Relaxed structures from a DFT study of dmap adsorbed on Cu(111)

They can include metastable forms and reference structures, such as a clean host or a free molecule. Learned potentials proposed many of the starting structures, and made any amorphous part.

A slab (C5Cu64H12NO), relaxed in rev-vdW-DF2 with the first 32 atoms held:
83
Lattice="10.2041 0 0 -5.102 8.837 0 0 0 22.5" pbc="T T F"
Cu 1.276 0.736 6
Cu 3.826 0.736 6
Cu 6.378 0.736 6
Cu 8.929 0.736 6
Cu 0 2.946 6
Cu 2.551 2.946 6
Cu 5.102 2.946 6
Cu 7.653 2.946 6
Cu -1.276 5.155 6
Cu 1.275 5.155 6
Cu 3.826 5.155 6
Cu 6.378 5.155 6
Cu -2.551 7.364 6
Cu 0 7.364 6
Cu 2.551 7.364 6
Cu 5.102 7.364 6
Cu 0 0 8.083
Cu 2.551 0 8.083
Cu 5.102 0 8.083
Cu 7.653 0 8.083
Cu -1.276 2.209 8.083
Cu 1.275 2.209 8.083
Cu 3.826 2.209 8.083
Cu 6.378 2.209 8.083
Cu -2.551 4.418 8.083
Cu 0 4.418 8.083
Cu 2.551 4.418 8.083
Cu 5.102 4.418 8.083
Cu -3.827 6.628 8.083
Cu -1.276 6.628 8.083
Cu 1.276 6.628 8.083
Cu 3.826 6.628 8.083
Cu 2.526 1.489 10.129
Cu -1.3 3.698 10.143
Cu 1.255 3.696 10.132
Cu 3.798 3.693 10.127
Cu 6.344 3.698 10.131
Cu -2.58 5.907 10.14
Cu -0.027 5.906 10.143
Cu -1.305 8.121 10.132
Cu -0.038 1.49 10.152
Cu 5.09 1.479 10.17
Cu 7.622 1.478 10.156
Cu 2.518 5.92 10.155
Cu 5.07 5.936 10.18
Cu -3.882 8.108 10.182
Cu 1.258 8.124 10.161
Cu 3.807 8.111 10.194
Cu 1.272 0.777 12.183
Cu 3.776 0.757 12.209
Cu 8.975 0.838 12.196
Cu -0.017 2.996 12.2
Cu 2.519 2.962 12.211
Cu 5.058 2.978 12.207
Cu 7.618 3.01 12.174
Cu 1.226 5.15 12.2
Cu 3.791 5.133 12.17
Cu -1.313 5.177 12.214
Cu 6.351 5.162 12.189
Cu 2.495 7.278 12.216
Cu -2.572 7.383 12.181
Cu -0.07 7.364 12.179
Cu 6.275 0.793 12.256
Cu 5.091 7.367 12.412
O 2.613 8.822 13.516
N 4.949 7.409 14.697
H -0.245 0.66 14.849
H 3.254 6.127 14.8
H -3.338 6.513 14.788
H -3.336 8.298 14.837
H 4.831 5.31 14.863
C 2.821 8.814 14.927
H 7.986 2.135 15.118
C 4.275 6.196 15.2
C -3.859 7.396 15.185
C 4.303 8.626 15.245
H 6.36 1.423 15.287
H 2.232 7.976 15.347
C 7.423 1.283 15.533
H 4.237 6.201 16.309
H -3.835 7.365 16.293
H 4.418 8.621 16.35
H 7.534 1.282 16.628

A slab (C5Cu64H12NO), relaxed in rev-vdW-DF2 with the first 32 atoms held:
83
Lattice="10.2041 0 0 -5.102 8.837 0 0 0 22.5" pbc="T T F"
Cu 1.276 0.736 6
Cu 3.826 0.736 6
Cu 6.378 0.736 6
Cu 8.929 0.736 6
Cu 0 2.946 6
Cu 2.551 2.946 6
Cu 5.102 2.946 6
Cu 7.653 2.946 6
Cu -1.276 5.155 6
Cu 1.275 5.155 6
Cu 3.826 5.155 6
Cu 6.378 5.155 6
Cu -2.551 7.364 6
Cu 0 7.364 6
Cu 2.551 7.364 6
Cu 5.102 7.364 6
Cu 0 0 8.083
Cu 2.551 0 8.083
Cu 5.102 0 8.083
Cu 7.653 0 8.083
Cu -1.276 2.209 8.083
Cu 1.275 2.209 8.083
Cu 3.826 2.209 8.083
Cu 6.378 2.209 8.083
Cu -2.551 4.418 8.083
Cu 0 4.418 8.083
Cu 2.551 4.418 8.083
Cu 5.102 4.418 8.083
Cu -3.827 6.628 8.083
Cu -1.276 6.628 8.083
Cu 1.276 6.628 8.083
Cu 3.826 6.628 8.083
Cu -0.03 1.492 10.129
Cu 2.526 1.493 10.139
Cu 5.077 1.487 10.134
Cu 7.624 1.485 10.126
Cu 1.249 3.698 10.147
Cu 3.799 3.698 10.141
Cu 6.344 3.707 10.149
Cu 2.522 5.908 10.131
Cu 1.25 8.119 10.126
Cu -1.308 3.715 10.162
Cu -2.578 5.909 10.162
Cu -0.042 5.904 10.163
Cu 5.083 5.926 10.191
Cu -3.864 8.099 10.192
Cu -1.317 8.116 10.156
Cu 3.828 8.102 10.182
Cu 1.239 0.797 12.17
Cu 3.802 0.781 12.199
Cu 6.346 0.756 12.203
Cu 8.891 0.775 12.181
Cu 5.05 2.944 12.199
Cu 7.617 2.921 12.177
Cu -0.027 2.963 12.209
Cu 2.514 2.971 12.219
Cu 6.294 5.099 12.207
Cu 1.25 5.172 12.211
Cu 3.763 5.161 12.185
Cu 0.001 7.409 12.182
Cu 2.502 7.38 12.175
Cu -2.549 7.465 12.226
Cu -1.26 5.15 12.26
Cu 5.045 7.404 12.419
O -2.697 5.957 13.569
N 5.167 7.385 14.706
H 3.233 6.527 14.844
H 3.264 8.311 14.776
H -3.323 8.64 14.804
H 0.215 0.645 14.853
H 5.235 5.296 14.865
C -2.927 5.961 14.973
H 7.195 3.803 15.155
C 3.769 7.425 15.185
C -4.346 8.591 15.2
C 5.791 6.162 15.268
H -1.382 4.504 15.358
H -2.34 6.793 15.409
C -2.448 4.649 15.584
H 3.739 7.468 16.293
H -4.312 8.596 16.309
H 5.657 6.171 16.371
H -2.581 4.646 16.677

A slab (C5Cu64H12NO), relaxed in rev-vdW-DF2 with the first 32 atoms held:
83
Lattice="10.2041 0 0 -5.102 8.837 0 0 0 22.5" pbc="T T F"
Cu 1.276 0.736 6
Cu 3.826 0.736 6
Cu 6.378 0.736 6
Cu 8.929 0.736 6
Cu 0 2.946 6
Cu 2.551 2.946 6
Cu 5.102 2.946 6
Cu 7.653 2.946 6
Cu -1.276 5.155 6
Cu 1.275 5.155 6
Cu 3.826 5.155 6
Cu 6.378 5.155 6
Cu -2.551 7.364 6
Cu 0 7.364 6
Cu 2.551 7.364 6
Cu 5.102 7.364 6
Cu 0 0 8.083
Cu 2.551 0 8.083
Cu 5.102 0 8.083
Cu 7.653 0 8.083
Cu -1.276 2.209 8.083
Cu 1.275 2.209 8.083
Cu 3.826 2.209 8.083
Cu 6.378 2.209 8.083
Cu -2.551 4.418 8.083
Cu 0 4.418 8.083
Cu 2.551 4.418 8.083
Cu 5.102 4.418 8.083
Cu -3.827 6.628 8.083
Cu -1.276 6.628 8.083
Cu 1.276 6.628 8.083
Cu 3.826 6.628 8.083
Cu -0.025 1.495 10.131
Cu 1.24 3.701 10.127
Cu -2.575 5.907 10.136
Cu -0.031 5.905 10.129
Cu 2.514 5.902 10.131
Cu 5.071 5.907 10.14
Cu -3.858 8.118 10.139
Cu 3.795 8.113 10.139
Cu 2.55 1.478 10.183
Cu 5.065 1.486 10.195
Cu 7.618 1.495 10.156
Cu -1.324 3.69 10.17
Cu 3.809 3.695 10.155
Cu 6.35 3.686 10.163
Cu -1.3 8.145 10.187
Cu 1.247 8.125 10.152
Cu 6.364 0.646 12.196
Cu 8.933 0.734 12.173
Cu 1.227 0.755 12.19
Cu -0.024 2.964 12.203
Cu 2.477 2.99 12.175
Cu 4.983 3.035 12.216
Cu -1.304 5.187 12.203
Cu 1.233 5.173 12.211
Cu 3.773 5.2 12.204
Cu 6.343 5.216 12.181
Cu -0.034 7.343 12.184
Cu -2.6 7.376 12.179
Cu 2.532 7.355 12.2
Cu 5.065 7.384 12.217
Cu 7.679 3.01 12.258
Cu 3.772 0.741 12.415
O 6.268 2.164 13.518
N 3.889 0.835 14.707
H 3.599 2.94 14.819
H -1.372 7.563 14.838
H -2.93 8.435 14.791
H 2.116 1.963 14.873
C 6.162 1.997 14.93
H 0.65 8.726 14.863
H 8.009 0.879 15.119
C 3.16 2.013 15.213
C -1.905 8.459 15.189
C 5.267 0.802 15.254
H 8.19 2.645 15.292
H 5.723 2.924 15.346
C 7.545 1.788 15.536
H 3.18 2.04 16.322
H -1.945 8.449 16.297
H 5.207 0.71 16.36
H 7.489 1.689 16.631

A slab (C5Cu64H12NO), relaxed in rev-vdW-DF2 with the first 32 atoms held:
83
Lattice="10.2041 0 0 -5.102 8.837 0 0 0 22.5" pbc="T T F"
Cu 1.276 0.736 6
Cu 3.826 0.736 6
Cu 6.378 0.736 6
Cu 8.929 0.736 6
Cu 0 2.946 6
Cu 2.551 2.946 6
Cu 5.102 2.946 6
Cu 7.653 2.946 6
Cu -1.276 5.155 6
Cu 1.275 5.155 6
Cu 3.826 5.155 6
Cu 6.378 5.155 6
Cu -2.551 7.364 6
Cu 0 7.364 6
Cu 2.551 7.364 6
Cu 5.102 7.364 6
Cu 0 0 8.083
Cu 2.551 0 8.083
Cu 5.102 0 8.083
Cu 7.653 0 8.083
Cu -1.276 2.209 8.083
Cu 1.275 2.209 8.083
Cu 3.826 2.209 8.083
Cu 6.378 2.209 8.083
Cu -2.551 4.418 8.083
Cu 0 4.418 8.083
Cu 2.551 4.418 8.083
Cu 5.102 4.418 8.083
Cu -3.827 6.628 8.083
Cu -1.276 6.628 8.083
Cu 1.276 6.628 8.083
Cu 3.826 6.628 8.083
Cu 2.521 1.494 10.132
Cu 1.252 3.7 10.128
Cu -2.576 5.908 10.142
Cu -0.021 5.903 10.132
Cu 2.524 5.904 10.128
Cu 5.069 5.906 10.13
Cu -3.854 8.118 10.139
Cu -1.301 8.115 10.144
Cu -0.054 1.478 10.182
Cu 5.083 1.496 10.158
Cu 7.634 1.484 10.196
Cu -1.316 3.697 10.155
Cu 3.815 3.689 10.169
Cu 6.35 3.684 10.159
Cu 1.242 8.126 10.153
Cu 3.792 8.144 10.181
Cu 6.315 0.644 12.202
Cu 3.754 0.736 12.18
Cu 1.256 0.755 12.189
Cu 0.001 2.987 12.173
Cu 2.502 2.967 12.209
Cu 7.705 3.039 12.214
Cu -1.294 5.202 12.198
Cu 1.245 5.173 12.212
Cu 3.782 5.188 12.206
Cu 6.344 5.216 12.173
Cu 2.514 7.346 12.181
Cu -2.587 7.386 12.215
Cu -0.051 7.355 12.203
Cu 5.078 7.372 12.177
Cu 4.999 3.007 12.254
Cu 8.92 0.74 12.415
O 6.419 2.174 13.506
N 8.826 0.798 14.704
H -0.827 2.851 14.789
H 3.699 7.514 14.807
H 5.326 8.248 14.758
H 0.516 1.699 14.905
C 6.531 2.037 14.918
H 1.844 8.783 14.927
H 7.684 3.889 15.095
C -0.522 1.888 15.213
C 4.31 8.355 15.165
C 7.456 0.861 15.272
H 5.542 1.702 15.297
H 5.947 4.05 15.395
C 6.816 3.394 15.554
H -0.569 1.939 16.32
H 4.357 8.326 16.272
H 7.526 0.808 16.381
H 6.988 3.299 16.637
